Relaxed structures: P63/mmc WSe2(0001) on Fm-3m BaO(100)

5 cells of WSe2(0001) on 3 of BaO(100), with [1-100] along [001]; the film is strained by +0.3% and −3.5% in the plane and +1.2% along its normal. The learned potential PET-MAD placed the film on the substrate, for up to three pairs of terminations. DFT then relaxed up to 6 Å on each side of the interface, with the rest of the substrate held and the rest of the film rigid, and the same atoms of each slab alone.

The interface (21 Ba, 21 O, 40 Se and 20 W atoms), relaxed in r2SCAN+rVV10:
102
Lattice="3.9007 3.9007 0 -7.8013 3.9007 0 0 0 57.6" pbc="T T F"
Ba -3.901 3.9 7.255
Ba 0 3.9 7.255
Ba 3.9 3.9 7.255
O -1.955 1.942 7.393
O -5.856 5.843 7.393
O -1.955 5.843 7.393
O -0.007 0.004 9.926
O -3.908 3.905 9.926
O -0.007 3.905 9.926
Ba -1.947 1.954 9.985
Ba 1.953 1.954 9.985
Ba -1.947 5.855 9.985
Ba 0 0 12.765
O -1.95 1.95 12.765
O 1.95 1.95 12.765
Ba -3.901 3.901 12.765
Ba 0 3.901 12.765
O -1.95 5.851 12.765
O 0 0 15.523
Ba -1.95 1.95 15.523
Ba 1.95 1.95 15.523
O -3.901 3.901 15.523
O 0 3.901 15.523
Ba -1.95 5.851 15.523
Ba 0 0 18.281
O -1.95 1.95 18.281
O 1.95 1.95 18.281
Ba -3.901 3.901 18.281
Ba 0 3.901 18.281
O -1.95 5.851 18.281
O 0.003 0.002 21.126
Ba -1.944 1.956 21.058
Ba 1.952 1.952 21.057
O -3.897 3.904 21.127
O 0.005 3.905 21.129
Ba -1.946 5.852 21.058
O -1.952 1.956 23.642
O 1.96 1.967 23.642
O -1.943 5.865 23.642
Ba -3.896 3.903 23.796
Ba 0.017 3.915 23.802
Ba -3.902 7.799 23.793
Se -4.22 2.277 27.057
Se -1.101 3.054 27.062
Se 2.028 3.836 27.055
Se -6.545 4.622 27.06
Se -3.436 5.41 27.057
W -0.563 1.248 28.745
W -2.907 3.592 28.745
W 0.218 4.371 28.745
W -5.245 5.932 28.748
W -2.124 6.71 28.748
Se -4.214 2.278 30.43
Se -1.095 3.059 30.427
Se 2.026 3.84 30.431
Se -6.555 4.62 30.432
Se -3.435 5.4 30.432
Se -2.451 1.693 33.815
Se 0.669 2.473 33.815
Se -4.792 4.033 33.815
Se -1.671 4.813 33.815
Se -4.012 7.154 33.815
W -0.64 1.163 35.501
W -2.98 3.503 35.501
W 0.14 4.284 35.501
W -5.321 5.844 35.501
W -2.2 6.624 35.501
Se -2.452 1.693 37.187
Se 0.669 2.473 37.187
Se -4.792 4.034 37.187
Se -1.672 4.814 37.187
Se -4.012 7.154 37.187
Se -0.639 1.16 40.431
Se -2.979 3.501 40.431
Se 0.141 4.281 40.431
Se -5.32 5.841 40.431
Se -2.199 6.621 40.431
W -2.45 1.691 42.116
W 0.67 2.471 42.116
W -4.79 4.031 42.116
W -1.67 4.811 42.116
W -4.01 7.152 42.116
Se -0.637 1.16 43.801
Se -2.978 3.501 43.801
Se 0.143 4.281 43.801
Se -5.318 5.841 43.801
Se -2.198 6.621 43.801
Se -2.456 1.688 47.127
Se 0.664 2.468 47.127
Se -4.797 4.028 47.127
Se -1.676 4.808 47.127
Se -4.017 7.149 47.127
W -0.646 1.158 48.808
W -2.987 3.498 48.808
W 0.134 4.278 48.808
W -5.327 5.839 48.808
W -2.207 6.619 48.808
Se -2.456 1.687 50.492
Se 0.665 2.467 50.492
Se -4.796 4.027 50.492
Se -1.675 4.808 50.492
Se -4.016 7.148 50.492

The strained slab of P63/mmc WSe2(0001) alone (40 Se and 20 W atoms), relaxed in r2SCAN+rVV10:
60
Lattice="3.9007 3.9007 0 -7.8013 3.9007 0 0 0 38.4" pbc="T T F"
Se -4.218 2.275 7.51
Se -1.097 3.055 7.51
Se 2.023 3.835 7.51
Se -6.558 4.615 7.51
Se -3.438 5.395 7.51
W -0.566 1.246 9.193
W -2.906 3.586 9.193
W 0.214 4.366 9.193
W -5.247 5.926 9.193
W -2.126 6.707 9.193
Se -4.217 2.275 10.874
Se -1.097 3.055 10.874
Se 2.024 3.835 10.874
Se -6.558 4.615 10.874
Se -3.437 5.396 10.874
Se -2.418 1.726 14.152
Se 0.702 2.506 14.152
Se -4.759 4.067 14.152
Se -1.638 4.847 14.152
Se -3.979 7.187 14.152
W -0.607 1.197 15.838
W -2.947 3.537 15.838
W 0.173 4.317 15.838
W -5.288 5.877 15.838
W -2.167 6.657 15.838
Se -2.419 1.727 17.524
Se 0.702 2.507 17.524
Se -4.759 4.067 17.524
Se -1.639 4.847 17.524
Se -3.979 7.188 17.524
Se -0.606 1.194 20.768
Se -2.946 3.534 20.768
Se 0.174 4.314 20.768
Se -5.287 5.875 20.768
Se -2.166 6.655 20.768
W -2.417 1.724 22.453
W 0.703 2.504 22.453
W -4.757 4.065 22.453
W -1.637 4.845 22.453
W -3.977 7.185 22.453
Se -0.605 1.194 24.138
Se -2.945 3.534 24.138
Se 0.176 4.314 24.138
Se -5.285 5.875 24.138
Se -2.165 6.655 24.138
Se -2.423 1.721 27.464
Se 0.697 2.502 27.464
Se -4.764 4.062 27.464
Se -1.643 4.842 27.464
Se -3.984 7.182 27.464
W -0.613 1.191 29.145
W -2.954 3.532 29.145
W 0.167 4.312 29.145
W -5.294 5.872 29.145
W -2.174 6.652 29.145
Se -2.423 1.721 30.829
Se 0.698 2.501 30.829
Se -4.763 4.061 30.829
Se -1.643 4.841 30.829
Se -3.983 7.181 30.829
